Relaxed structures from a DFT study of interstitial H in amorphous In-Ga-Zn oxide (In:Ga:Zn = 10:1:1)

They can include metastable forms and reference structures, such as a clean host or a free molecule. Learned potentials proposed many of the starting structures, and made any amorphous part.

A periodic cell (Ga6HIn60O105Zn6, charge +1), relaxed in HSE06:
178
Lattice="13.4252 0 0 0 13.4252 0 0 0 13.4252" pbc="T T T"
O 6.918 5.803 0.031
O 6.274 10.234 0.035
O 11.426 12.446 0.178
O 5.806 0.32 0.272
In 10.36 3.279 0.258
O 12.304 3.986 0.296
In 0.349 2.502 0.414
O 0.879 6.356 0.449
O 1.949 0.452 0.626
In 9.034 6.04 0.766
O 3.079 9.296 0.772
O 9.882 1.382 0.882
In 2.733 7.219 0.91
O 11.049 6.844 1.106
In 3.943 13.209 1.112
In 6.171 2.285 1.307
In 3.03 3.657 1.387
O 3.89 5.485 1.386
O 0.995 11.133 1.423
In 7.252 12.738 1.516
In 12.852 5.493 1.579
O 4.154 2.011 1.657
In 12.411 10.594 1.693
O 9.347 4.249 1.811
In 5.87 5.926 1.822
O 10.478 9.714 1.769
In 11.209 0.244 1.95
O 13.053 1.35 2.018
O 1.078 3.798 2.014
In 5.601 9.784 2.003
O 5.51 11.934 2.346
O 5.31 7.744 2.52
In 1.015 13.158 2.5
O 7.222 1.15 2.635
O 6.229 3.98 2.649
O 8.953 12.391 2.645
O 7.891 6.311 2.726
In 2.293 10.032 2.723
O 2.901 12.261 2.794
O 2.271 7.777 2.887
In 11.188 7.892 2.939
O 12.455 12.29 2.942
O 12.852 9.055 3.049
O 7.44 9.55 2.985
O 12.62 6.358 3.422
In 9.284 10.463 3.383
In 8.19 4.265 3.496
In 0.35 2.724 3.668
Ga 7.846 7.89 3.674
O 4.236 9.876 3.68
O 11.933 3.615 3.832
O 1.731 1.235 3.905
In 8.608 0.649 4.017
O 10.664 0.815 3.957
O 9.602 8.374 4.112
In 3.954 7.785 4.236
In 0.661 7.886 4.319
In 4.35 11.984 4.273
Zn 5.245 3.948 4.373
O 1.553 9.76 4.654
O 4.574 5.787 4.816
O 8.866 2.778 4.925
Zn 10.904 2.521 5.026
O 0.968 4.219 5.011
O 10.235 11.323 5.001
In 11.698 12.702 4.958
O 4.564 0.547 5.068
Ga 3.015 1.564 5.201
O 3.69 3.26 5.184
In 12.536 5.126 5.191
O 6.949 4.558 5.296
O 7.202 7.644 5.364
O 2.324 7.166 5.529
O 0.16 12.455 5.512
In 2.682 5.072 5.652
O 7.946 13.264 5.753
O 5.443 11.449 5.939
O 13.158 6.933 5.971
O 8.088 10.021 6.124
O 2.794 11.99 6.12
O 12.118 1.433 6.273
O 4.696 8.083 6.325
In 6.135 9.552 6.28
H 2.582 12.909 6.335
Ga 7.865 3.397 6.435
In 5.993 6.255 6.382
In 0.963 10.692 6.368
In 6.079 0.239 6.49
O 11.197 4.197 6.524
O 10.467 7.061 6.561
In 9.052 11.705 6.705
O 2.033 1.297 6.799
In 8.879 8.28 6.795
O 12.663 9.585 6.925
Ga 12.077 7.9 7.082
In 0.213 0.265 7.176
O 6.768 2.161 7.255
In 2.831 7.794 7.494
O 8.606 4.555 7.641
O 2.683 5.545 7.711
In 3.958 11.228 7.744
O 10.833 12.326 7.654
O 2.378 9.796 7.823
In 11.981 2.814 7.875
O 0.289 4.011 7.873
In 10.461 5.543 7.987
O 7.181 7.467 7.987
O 5.71 4.937 8.148
Zn 11.786 10.728 8.239
O 0.341 11.878 8.161
O 5.199 12.947 8.202
In 1.845 2.769 8.343
O 10.078 9.36 8.27
O 5.706 10.106 8.356
O 8.18 12.202 8.552
O 12.271 6.925 8.676
O 3.76 2.368 8.842
O 0.114 1.541 8.95
In 0.649 5.684 8.949
In 5.878 2.858 9.044
O 10.65 1.672 9.053
In 7.585 5.683 9.128
O 4.191 7.39 9.202
Zn 6.485 11.76 9.236
In 9.78 13.202 9.268
In 3.987 5.304 9.383
O 1.475 7.555 9.366
O 3.096 11.948 9.548
O 11.021 4.216 9.587
In 6.001 8.449 9.61
In 3.975 0.387 9.702
O 9.469 6.545 9.674
In 1.25 11.052 9.797
O 12.59 10.187 10.041
In 9.687 8.699 10.142
O 7.607 3.761 10.17
O 2.11 4.451 10.174
O 5.757 1.237 10.322
In 9.461 2.866 10.372
In 13.125 8.183 10.443
In 12.28 1.316 10.598
O 4.805 4.005 10.83
O 6.488 6.432 10.765
In 3.046 8.159 10.822
O 7.678 9.024 10.791
O 11.221 12.915 10.814
O 8.697 0.84 10.878
O 13.2 5.966 10.989
In 11.05 5.724 11.086
O 4.704 9.349 11.127
O 6.311 11.815 11.185
O 2.841 1.084 11.266
Zn 3.171 2.979 11.287
O 1.497 9.449 11.27
O 11.22 7.811 11.368
O 0.804 12.031 11.737
O 10.817 2.223 11.844
O 9.952 10.241 11.762
In 6.842 0.585 11.89
In 6.533 4.453 11.912
In 12.008 11.262 11.861
O 0.145 1.381 12.142
In 1.419 5.363 12.113
Zn 7.355 7.446 12.134
O 3.02 6.698 12.228
In 7.937 10.659 12.187
Ga 5.01 10.825 12.171
Ga 1.583 0.218 12.25
O 9.694 4.877 12.419
In 9.996 0.222 12.55
O 6.981 2.679 12.888
O 2.103 3.526 12.903
O 3.616 11.781 12.883
In 1.843 10.565 13.03
O 8.232 12.571 13.048
O 12.54 9.728 13.167
O 8.749 7.912 13.302
In 10.684 8.694 13.274

A periodic cell (Ga6HIn60O105Zn6, charge +1), relaxed in r2SCAN:
178
Lattice="13.4252 0 0 0 13.4252 0 0 0 13.4252" pbc="T T T"
O 6.914 5.824 0.004
In 10.371 3.268 0.244
O 11.445 12.412 0.197
O 5.821 0.319 0.265
O 12.32 3.998 0.281
In 0.354 2.481 0.444
O 0.824 6.362 0.522
O 1.924 0.441 0.663
In 9.039 6.053 0.756
O 3.186 9.293 0.84
O 9.855 1.37 0.869
In 2.677 7.218 0.957
O 11.039 6.853 1.143
In 3.943 13.225 1.121
In 6.197 2.274 1.305
O 0.993 11.087 1.437
In 3.023 3.654 1.479
O 3.87 5.516 1.487
In 7.274 12.714 1.513
O 4.17 2.001 1.682
In 12.81 5.445 1.682
In 12.391 10.593 1.709
O 9.381 4.249 1.802
In 5.876 5.923 1.803
O 10.458 9.702 1.783
In 5.52 9.803 1.915
In 11.145 0.205 1.981
O 12.998 1.353 2.044
O 1.052 3.807 2.07
O 5.48 11.955 2.312
In 0.979 13.149 2.529
O 6.272 3.985 2.628
O 9.024 12.437 2.632
O 7.18 1.106 2.67
O 7.922 6.331 2.682
O 5.544 7.758 2.671
In 2.287 10.045 2.776
O 2.879 12.245 2.824
O 7.422 9.684 2.87
O 2.271 7.782 2.955
In 11.135 7.911 2.994
O 12.441 12.286 2.98
O 12.808 9.107 3.159
In 9.275 10.491 3.411
In 8.232 4.316 3.493
O 12.612 6.415 3.502
Ga 7.612 7.963 3.517
In 0.286 2.711 3.711
O 4.264 9.874 3.682
O 11.906 3.724 3.791
O 1.731 1.251 3.86
In 8.605 0.678 4.041
O 10.665 0.871 3.979
O 9.463 8.373 4.125
Zn 5.295 3.988 4.335
In 3.963 7.812 4.288
In 4.38 11.987 4.261
In 0.622 7.914 4.417
O 1.646 9.73 4.741
O 4.58 5.812 4.819
O 8.845 2.789 4.909
O 4.595 0.564 5.021
Zn 10.889 2.598 4.985
O 3.692 3.281 4.983
O 10.296 11.328 5.007
In 11.716 12.787 5.038
Ga 3.05 1.582 5.104
O 0.929 4.192 5.067
O 6.965 4.611 5.292
In 12.522 5.176 5.276
O 7.092 7.709 5.269
O 0.23 12.509 5.486
In 2.691 5.047 5.604
O 2.31 7.129 5.617
O 8 13.271 5.804
O 5.482 11.483 5.939
O 13.153 6.977 6.108
O 8.101 10.044 6.054
O 2.838 12.023 6.14
O 12.194 1.445 6.183
In 6.148 9.562 6.284
H 2.676 12.96 6.336
Ga 7.857 3.41 6.421
In 5.979 6.283 6.399
O 4.644 8.136 6.367
In 0.988 10.754 6.378
In 6.091 0.244 6.468
O 11.121 4.143 6.484
O 10.505 6.967 6.464
In 8.926 8.23 6.465
O 2.115 1.404 6.74
In 9.103 11.676 6.712
O 12.719 9.62 6.917
In 0.331 0.339 7.16
O 6.749 2.172 7.221
Ga 11.983 7.985 7.171
In 2.773 7.863 7.519
O 10.892 12.365 7.617
O 8.601 4.529 7.654
O 2.686 5.13 7.712
In 11.97 2.787 7.836
O 0.173 4.09 7.832
In 3.991 11.258 7.776
O 7.185 7.464 7.895
O 2.359 9.869 7.917
In 10.449 5.53 7.981
O 10.246 9.219 8.088
In 1.919 2.992 8.177
O 5.713 4.931 8.157
Zn 11.886 10.806 8.215
O 0.363 11.948 8.177
O 5.237 12.975 8.218
O 5.728 10.123 8.351
O 8.285 12.025 8.628
O 12.201 6.963 8.744
O 0.169 1.618 8.905
O 3.749 2.404 8.905
O 10.656 1.672 9.031
In 5.884 2.865 9.034
In 0.559 5.681 9
In 7.574 5.699 9.107
O 4.16 7.351 9.148
Zn 6.52 11.78 9.228
O 1.482 7.527 9.31
In 9.819 13.189 9.273
In 3.971 5.26 9.402
O 11.03 4.225 9.595
In 6.005 8.433 9.566
O 3.139 11.969 9.598
In 3.981 0.428 9.727
O 9.449 6.552 9.661
In 1.296 11.034 9.784
In 9.717 8.724 10.017
O 12.623 10.202 10.015
O 7.605 3.777 10.17
O 2.062 4.486 10.25
O 5.8 1.248 10.312
In 9.469 2.876 10.372
In 13.124 8.201 10.497
In 12.339 1.35 10.563
O 6.456 6.482 10.734
O 7.711 9.04 10.71
In 3.058 8.107 10.823
O 11.285 12.932 10.803
O 8.721 0.831 10.857
O 4.79 4.006 10.884
O 13.185 6.02 11.039
In 11.023 5.751 11.084
O 4.691 9.353 11.071
O 6.311 11.836 11.162
Zn 3.134 2.983 11.309
O 1.5 9.398 11.29
O 2.926 1.071 11.38
O 11.183 7.84 11.358
O 9.983 10.268 11.694
O 0.834 12.003 11.75
O 10.852 2.219 11.831
In 6.868 0.583 11.89
In 6.545 4.439 11.92
In 12.046 11.265 11.858
O 0.176 1.371 12.141
Zn 7.39 7.456 12.076
In 7.955 10.652 12.139
Ga 5.003 10.839 12.116
In 1.377 5.347 12.187
Ga 1.606 0.196 12.271
O 2.995 6.698 12.288
O 9.664 4.871 12.404
In 10.035 0.212 12.534
O 7.057 2.669 12.895
O 3.614 11.772 12.886
O 2.114 3.52 12.968
O 8.257 12.554 13.038
In 1.868 10.531 13.051
O 12.558 9.704 13.167
O 8.724 7.945 13.288
In 10.673 8.708 13.265
O 6.262 10.222 13.396

A periodic cell (Ga6HIn60O105Zn6, charge +1), relaxed in HSE06:
178
Lattice="13.4252 0 0 0 13.4252 0 0 0 13.4252" pbc="T T T"
O 6.934 5.816 0.016
O 6.267 10.205 0.012
O 11.427 12.456 0.179
O 5.804 0.31 0.267
In 10.381 3.291 0.254
O 12.319 4.01 0.292
In 0.347 2.508 0.395
O 0.908 6.371 0.506
O 1.952 0.436 0.635
In 9.053 6.058 0.763
O 3.02 9.287 0.813
O 9.884 1.398 0.872
In 2.778 7.208 0.976
O 11.067 6.863 1.117
In 3.942 13.186 1.1
In 6.164 2.278 1.304
In 3.028 3.623 1.399
O 3.904 5.443 1.4
O 0.991 11.141 1.441
In 7.26 12.742 1.508
In 12.871 5.488 1.61
O 4.158 1.984 1.678
In 12.412 10.614 1.712
O 9.383 4.275 1.813
In 5.881 5.935 1.803
O 10.492 9.722 1.787
In 11.206 0.254 1.948
O 13.045 1.363 1.998
O 1.076 3.8 2.022
In 5.618 9.775 1.994
O 5.525 11.918 2.334
O 5.217 7.745 2.429
In 1.012 13.156 2.484
O 7.223 1.147 2.628
O 6.271 3.99 2.619
O 8.953 12.392 2.646
O 7.891 6.33 2.723
In 2.286 10.035 2.75
O 2.908 12.248 2.802
In 11.221 7.907 2.947
O 2.276 7.745 2.964
O 7.455 9.535 2.985
O 12.451 12.314 2.96
O 12.883 9.08 3.078
O 12.64 6.369 3.449
In 9.297 10.477 3.405
In 8.214 4.277 3.486
In 0.338 2.721 3.661
Ga 7.894 7.893 3.693
O 4.255 9.872 3.684
O 11.938 3.645 3.825
O 10.654 0.85 3.939
O 1.728 1.232 3.857
In 8.605 0.653 4.014
O 9.637 8.388 4.131
Zn 5.288 3.977 4.328
In 3.964 7.803 4.261
In 4.377 11.978 4.258
In 0.664 7.888 4.366
O 1.603 9.734 4.711
O 4.6 5.816 4.805
O 8.855 2.789 4.92
O 4.588 0.545 5.036
Zn 10.891 2.553 5.007
O 3.7 3.264 5.015
O 0.969 4.186 5.044
O 10.251 11.373 5.005
In 11.706 12.778 4.993
Ga 3.046 1.567 5.103
In 12.55 5.124 5.223
O 6.962 4.583 5.285
O 7.208 7.659 5.366
O 0.179 12.489 5.515
In 2.718 5.051 5.593
O 2.335 7.128 5.641
O 7.953 13.28 5.759
O 5.459 11.467 5.939
O 13.147 6.942 5.997
O 8.108 10.033 6.111
O 2.809 12.006 6.112
O 12.129 1.419 6.228
O 4.697 8.115 6.329
In 6.152 9.572 6.286
H 2.62 12.935 6.297
Ga 7.86 3.415 6.432
In 6.007 6.268 6.389
In 0.955 10.732 6.371
In 6.083 0.256 6.484
O 11.167 4.184 6.509
O 10.471 7.067 6.587
O 2.073 1.375 6.72
In 9.06 11.72 6.71
In 8.888 8.295 6.815
O 12.675 9.598 6.942
Ga 12.076 7.917 7.113
In 0.28 0.314 7.176
O 6.749 2.184 7.243
In 2.823 7.887 7.508
O 8.601 4.566 7.644
O 2.726 5.051 7.687
In 3.968 11.267 7.747
O 10.832 12.35 7.66
In 11.972 2.792 7.85
O 0.195 4.067 7.884
O 2.363 9.863 7.865
In 10.457 5.535 7.993
O 7.18 7.486 7.985
In 1.941 2.975 8.102
O 5.739 4.951 8.146
Zn 11.798 10.763 8.242
O 0.348 11.917 8.164
O 5.194 12.977 8.197
O 10.084 9.382 8.273
O 5.702 10.12 8.356
O 8.181 12.212 8.557
O 12.259 6.966 8.72
O 0.125 1.589 8.902
O 3.729 2.39 8.907
O 10.634 1.698 9.043
In 0.591 5.66 9.035
In 5.878 2.861 9.051
In 7.585 5.696 9.137
O 4.168 7.359 9.143
Zn 6.48 11.79 9.238
O 1.505 7.514 9.281
In 9.778 13.224 9.273
In 3.99 5.273 9.369
O 11.023 4.249 9.609
In 5.997 8.451 9.601
O 3.102 11.975 9.556
In 3.959 0.418 9.712
O 9.462 6.567 9.675
In 1.265 11.058 9.785
O 12.599 10.208 10.037
In 9.687 8.721 10.145
O 7.613 3.778 10.182
O 5.783 1.221 10.297
O 2.106 4.554 10.254
In 9.475 2.891 10.388
In 13.127 8.207 10.443
In 12.314 1.332 10.563
O 4.81 4.001 10.829
O 6.468 6.468 10.756
In 3.047 8.119 10.813
O 7.676 9.04 10.786
O 11.236 12.936 10.805
O 8.706 0.861 10.886
O 13.207 6.033 11.044
In 11.043 5.761 11.095
O 4.685 9.34 11.093
Zn 3.123 2.985 11.243
O 1.488 9.411 11.241
O 6.301 11.813 11.185
O 2.905 1.069 11.347
O 11.214 7.843 11.376
O 0.818 12.012 11.742
O 10.851 2.233 11.836
O 9.956 10.263 11.768
In 6.843 0.599 11.89
In 6.524 4.459 11.915
In 12.014 11.282 11.86
O 0.162 1.366 12.128
Zn 7.353 7.465 12.133
In 1.441 5.394 12.17
In 7.935 10.673 12.179
Ga 5.001 10.81 12.153
Ga 1.598 0.203 12.257
O 3.047 6.73 12.278
O 9.701 4.886 12.422
In 10.011 0.24 12.54
O 6.971 2.68 12.887
O 2.098 3.521 12.913
O 3.601 11.736 12.891
In 1.807 10.527 13.036
O 8.238 12.583 13.04
O 12.556 9.752 13.175
O 8.761 7.922 13.294
In 10.693 8.718 13.282

A periodic cell (Ga6HIn60O105Zn6, charge +1), relaxed in r2SCAN:
178
Lattice="13.4252 0 0 0 13.4252 0 0 0 13.4252" pbc="T T T"
O 5.842 0.301 0.222
In 10.393 3.259 0.223
O 11.454 12.422 0.178
O 12.343 3.981 0.284
In 0.385 2.458 0.489
O 0.807 6.326 0.601
O 1.879 0.421 0.661
O 9.849 1.363 0.84
In 9.05 6.048 0.762
O 3.192 9.267 0.846
In 2.657 7.186 1.002
In 3.931 13.241 1.052
O 11.034 6.852 1.164
In 6.189 2.249 1.281
In 7.319 12.723 1.446
O 1.004 11.07 1.464
O 4.167 1.945 1.641
O 3.839 5.488 1.585
In 12.393 10.588 1.73
In 3.001 3.611 1.797
O 9.389 4.231 1.791
In 12.803 5.366 1.764
In 5.861 5.911 1.751
In 5.537 9.739 1.848
O 10.461 9.695 1.79
In 11.104 0.187 1.994
O 12.944 1.337 2.054
O 0.986 3.751 2.173
O 5.543 11.915 2.225
In 0.952 13.116 2.518
O 6.282 3.977 2.572
O 9.035 12.431 2.601
O 7.142 1.067 2.673
O 7.915 6.318 2.674
O 5.534 7.722 2.667
In 2.321 10.05 2.792
O 2.923 12.254 2.805
O 7.423 9.66 2.855
O 2.258 7.808 2.986
In 11.14 7.916 3.006
O 12.408 12.282 2.989
O 12.791 9.151 3.234
In 9.271 10.481 3.404
In 8.218 4.302 3.461
O 12.62 6.454 3.519
Ga 7.601 7.943 3.518
O 4.319 9.86 3.639
O 11.846 3.797 3.741
O 1.665 1.207 3.815
In 0.166 2.636 3.824
O 10.622 0.872 4.02
In 8.569 0.632 4.05
O 9.454 8.363 4.143
In 4.551 11.984 4.083
O 3.532 3.363 4.333
Zn 5.287 4.073 4.274
In 3.947 7.804 4.306
In 0.613 7.955 4.465
O 1.747 9.745 4.792
Ga 3.028 1.685 4.938
Zn 10.814 2.652 4.894
O 8.785 2.769 4.888
O 4.535 5.799 4.897
O 10.268 11.379 4.979
O 4.457 0.505 5.083
O 0.837 4.216 5.073
In 11.746 12.814 5.107
O 6.926 4.606 5.275
In 12.46 5.235 5.28
O 7.05 7.696 5.261
O 0.276 12.42 5.436
In 2.627 5.005 5.568
O 2.271 7.101 5.63
O 7.87 13.175 5.762
O 12.466 1.441 5.955
O 5.24 11.457 5.955
O 13.09 7.028 6.131
O 8.052 10.028 6.05
H 3.201 12.951 6.148
In 6.093 9.577 6.264
Ga 7.818 3.405 6.403
In 5.949 6.281 6.432
O 4.612 8.134 6.376
In 1.003 10.729 6.419
In 6.017 0.248 6.505
O 2.111 1.841 6.542
O 11.132 4.054 6.463
O 10.47 6.902 6.488
In 8.887 8.189 6.453
In 9.09 11.647 6.693
O 2.634 12.453 6.76
O 12.713 9.633 6.943
In 0.743 0.302 7.013
O 6.7 2.167 7.191
Ga 11.907 8.018 7.221
In 2.749 7.827 7.531
O 10.899 12.407 7.513
O 8.601 4.486 7.641
In 12.132 2.647 7.657
O 2.764 5.081 7.676
O 0.163 4.115 7.89
O 7.174 7.433 7.889
O 2.358 9.856 7.929
In 3.977 11.241 7.89
In 10.47 5.448 7.987
O 10.239 9.168 8.033
O 5.723 4.909 8.177
Zn 11.965 10.913 8.199
O 0.345 11.981 8.196
In 1.953 3.056 8.263
O 5.751 10.108 8.346
O 5.284 12.934 8.275
O 8.364 11.985 8.641
O 0.288 1.558 8.81
O 12.185 6.989 8.79
O 3.782 2.313 8.867
O 10.765 1.689 8.953
In 5.877 2.849 9.043
In 0.497 5.678 9.085
In 7.591 5.676 9.103
O 4.153 7.334 9.157
Zn 6.59 11.747 9.22
In 9.885 13.21 9.224
O 1.485 7.5 9.327
In 3.98 5.25 9.428
O 11.048 4.247 9.638
In 6.006 8.409 9.562
O 9.451 6.541 9.651
In 4.007 0.401 9.786
In 1.287 11.064 9.806
O 3.192 11.909 9.759
In 9.734 8.707 9.987
O 12.618 10.215 10.014
O 7.63 3.753 10.159
O 5.828 1.24 10.324
In 9.525 2.874 10.317
O 2.076 4.455 10.271
In 12.41 1.372 10.487
In 13.129 8.218 10.518
O 6.463 6.466 10.724
O 7.729 9.027 10.679
O 8.772 0.843 10.785
In 3.051 8.082 10.849
O 11.343 12.945 10.757
O 4.797 3.98 10.902
In 11.018 5.765 11.103
O 13.197 6.031 11.106
O 4.692 9.327 11.063
O 6.332 11.818 11.145
O 1.498 9.396 11.297
O 2.975 1.069 11.448
O 11.183 7.849 11.362
Zn 3.166 2.989 11.468
O 9.997 10.261 11.676
O 10.893 2.214 11.793
O 0.83 12.005 11.772
In 6.931 0.586 11.867
In 6.581 4.412 11.909
In 12.04 11.265 11.86
O 0.215 1.438 12.095
Zn 7.413 7.443 12.054
In 7.974 10.644 12.104
Ga 5.009 10.83 12.08
Ga 1.589 0.21 12.262
In 1.363 5.305 12.273
O 2.969 6.683 12.324
O 9.667 4.874 12.418
In 10.092 0.237 12.488
O 7.095 2.648 12.892
O 3.629 11.743 12.894
O 8.3 12.567 12.976
O 2.157 3.528 13.108
In 1.873 10.521 13.063
O 12.56 9.707 13.183
O 8.727 7.94 13.281
In 10.678 8.698 13.273
O 6.922 5.816 13.405
O 6.281 10.196 13.352

A periodic cell (Ga6HIn60O105Zn6, charge +1), relaxed in HSE06:
178
Lattice="13.4252 0 0 0 13.4252 0 0 0 13.4252" pbc="T T T"
O 6.954 5.807 0.005
In 10.388 3.281 0.241
O 11.424 12.467 0.16
O 5.818 0.3 0.251
O 12.324 4.002 0.286
In 0.336 2.479 0.403
O 0.91 6.34 0.524
O 1.909 0.443 0.634
In 9.072 6.056 0.776
O 3.008 9.265 0.788
O 9.869 1.392 0.854
In 2.77 7.19 0.973
In 3.921 13.228 1.034
O 11.077 6.868 1.137
In 6.175 2.268 1.294
In 3.012 3.618 1.441
O 3.906 5.431 1.413
O 1.013 11.139 1.471
In 7.321 12.764 1.46
O 4.162 1.974 1.638
In 12.872 5.456 1.636
In 12.43 10.61 1.743
O 9.405 4.266 1.816
In 5.896 5.92 1.778
O 10.513 9.713 1.801
In 5.677 9.719 1.939
In 11.155 0.221 1.967
O 13 1.35 1.999
O 1.056 3.768 2.032
O 5.642 11.867 2.293
O 5.238 7.718 2.42
In 0.994 13.14 2.491
O 7.192 1.119 2.646
O 6.307 3.985 2.589
O 9.007 12.41 2.604
O 7.913 6.325 2.725
In 2.328 10.033 2.745
O 2.974 12.273 2.771
O 2.287 7.763 2.963
In 11.24 7.909 2.969
O 7.497 9.52 2.963
O 12.43 12.311 2.973
O 12.89 9.104 3.143
In 9.319 10.487 3.396
In 8.238 4.272 3.483
O 12.663 6.386 3.453
O 4.308 9.855 3.617
In 0.288 2.699 3.677
Ga 7.917 7.886 3.699
O 1.685 1.207 3.837
O 11.91 3.683 3.799
In 8.585 0.629 4.032
O 10.624 0.849 3.966
In 4.559 11.959 4.09
O 9.654 8.393 4.162
Zn 5.319 4.023 4.289
In 3.973 7.795 4.256
In 0.686 7.907 4.393
O 1.702 9.751 4.741
O 3.68 3.287 4.771
O 4.605 5.818 4.819
O 8.834 2.761 4.922
Ga 3.005 1.626 5.048
Zn 10.886 2.561 4.97
O 0.948 4.215 4.996
O 10.215 11.427 4.993
O 4.428 0.434 5.128
In 11.713 12.815 5.083
In 12.543 5.144 5.223
O 6.973 4.586 5.28
O 7.199 7.651 5.357
O 0.204 12.411 5.473
In 2.714 5.014 5.573
O 2.326 7.1 5.626
O 7.806 13.185 5.697
O 13.123 6.964 6.011
O 5.211 11.403 5.96
O 12.273 1.365 6.112
O 8.05 10.028 6.11
H 3.104 12.865 6.112
O 4.678 8.096 6.332
In 6.1 9.574 6.303
Ga 7.845 3.401 6.428
In 6.001 6.265 6.4
In 0.956 10.703 6.396
In 6.008 0.262 6.525
O 11.183 4.123 6.494
O 2.018 1.712 6.614
O 10.45 7.027 6.607
In 9.023 11.707 6.697
O 2.554 12.373 6.736
In 8.867 8.28 6.792
O 12.654 9.601 6.933
In 0.605 0.253 7.084
Ga 12.034 7.928 7.13
O 6.711 2.175 7.225
In 2.804 7.838 7.506
O 10.807 12.369 7.588
In 12.082 2.681 7.732
O 8.609 4.517 7.653
O 2.769 5.067 7.667
O 0.174 4.099 7.893
O 2.344 9.826 7.864
In 3.933 11.23 7.856
In 10.472 5.474 7.992
O 7.168 7.462 7.975
In 1.942 3.041 8.207
O 5.746 4.933 8.156
O 10.075 9.377 8.234
Zn 11.828 10.82 8.223
O 0.27 11.914 8.197
O 5.204 12.937 8.244
O 5.712 10.104 8.373
O 8.193 12.228 8.551
O 12.239 6.994 8.745
O 0.212 1.553 8.85
O 3.739 2.34 8.922
O 10.7 1.707 8.991
In 5.867 2.852 9.062
In 0.537 5.673 9.06
In 7.597 5.68 9.132
O 4.164 7.354 9.149
Zn 6.511 11.767 9.246
In 9.811 13.237 9.237
O 1.502 7.496 9.289
In 3.996 5.277 9.383
O 11.027 4.265 9.641
In 6.001 8.426 9.611
O 9.461 6.564 9.665
O 3.127 11.908 9.707
In 3.967 0.382 9.753
In 1.231 11.074 9.803
O 12.571 10.206 10.047
In 9.706 8.717 10.117
O 7.624 3.763 10.178
O 2.096 4.506 10.226
O 5.792 1.214 10.306
In 9.509 2.891 10.347
In 12.352 1.336 10.502
In 13.123 8.216 10.458
O 8.734 0.874 10.838
O 4.813 4 10.842
O 6.48 6.461 10.753
In 3.035 8.116 10.816
O 7.695 9.032 10.766
O 11.263 12.941 10.769
In 11.028 5.77 11.106
O 13.205 6.038 11.066
O 4.684 9.322 11.093
O 1.471 9.406 11.244
O 6.305 11.803 11.182
Zn 3.146 2.969 11.283
O 2.943 1.05 11.402
O 11.209 7.846 11.385
O 10.877 2.23 11.809
O 9.963 10.257 11.762
O 0.801 12.009 11.764
In 6.878 0.605 11.876
In 6.549 4.446 11.909
In 11.999 11.281 11.868
O 0.178 1.395 12.085
Zn 7.386 7.455 12.121
Ga 4.995 10.804 12.135
In 1.429 5.366 12.179
In 7.944 10.669 12.152
Ga 1.581 0.205 12.251
O 3.032 6.704 12.264
O 9.7 4.892 12.439
In 10.048 0.263 12.504
O 6.995 2.667 12.884
O 2.104 3.512 12.93
O 3.604 11.723 12.904
In 1.796 10.522 13.04
O 8.262 12.596 12.989
O 12.566 9.761 13.199
O 8.768 7.922 13.306
In 10.701 8.716 13.292
O 6.281 10.175 13.397
